Relaxed crystal structures

CsMn2AsS (I4mm), relaxed in r2SCAN+rVV10:
{"group": "I4mm", "cell": {"a": 4.13, "c": 14.537}, "sites": [["Cs", "2a", 0, 0, 0], ["Mn", "4b", 0, 0.5, 0.2529], ["As", "2a", 0, 0, 0.6548], ["S", "2a", 0, 0, 0.3442]]}

Cs2Mn3S4 (Ibam), relaxed in HSE06:
{"group": "Ibam", "cell": {"a": 5.976, "b": 11.579, "c": 14.305}, "sites": [["Cs", "8j", 0.2349, 0.3792, 0], ["Mn", "4a", 0, 0, 0.25], ["Mn", "8g", 0, 0.2668, 0.25], ["S", "16k", 0.2211, 0.1343, 0.1551]]}

CsMn2AsS (Cmcm), relaxed in r2SCAN+rVV10:
{"group": "Cmcm", "cell": {"a": 5.84, "b": 14.667, "c": 5.837}, "sites": [["Cs", "4c", 0, 0.7498, 0.25], ["Mn", "8e", 0.2464, 0, 0], ["As", "4c", 0, 0.1, 0.25], ["S", "4c", 0, 0.4126, 0.25]]}

CsSrMn3As3 (P4/nmm), relaxed in r2SCAN+rVV10:
{"group": "P4/nmm", "origin": 2, "cell": {"a": 4.151, "c": 22.143}, "sites": [["Mn", "2a", 0.75, 0.25, 0], ["Mn", "4f", 0.75, 0.25, 0.289], ["As", "2c", 0.25, 0.25, 0.0663], ["As", "2c", 0.25, 0.25, 0.2225], ["As", "2c", 0.25, 0.25, 0.6447], ["Sr", "2c", 0.25, 0.25, 0.8559], ["Cs", "2c", 0.25, 0.25, 0.4371]]}

CsMn2AsS (Cmmm), relaxed in r2SCAN+rVV10:
{"group": "Cmmm", "cell": {"a": 5.836, "b": 14.666, "c": 5.836}, "sites": [["Cs", "2b", 0.5, 0, 0], ["Cs", "2d", 0, 0, 0.5], ["Mn", "8m", 0.25, 0.25, 0.2468], ["As", "4i", 0, 0.1507, 0], ["S", "4j", 0, 0.3384, 0.5]]}

CsMn2AsS (P4/mmm), relaxed in r2SCAN+rVV10:
{"group": "P4/mmm", "cell": {"a": 4.131, "c": 14.525}, "sites": [["Cs", "1a", 0, 0, 0], ["Cs", "1d", 0.5, 0.5, 0.5], ["Mn", "4i", 0, 0.5, 0.2583], ["As", "2h", 0.5, 0.5, 0.1609], ["S", "2g", 0, 0, 0.3512]]}
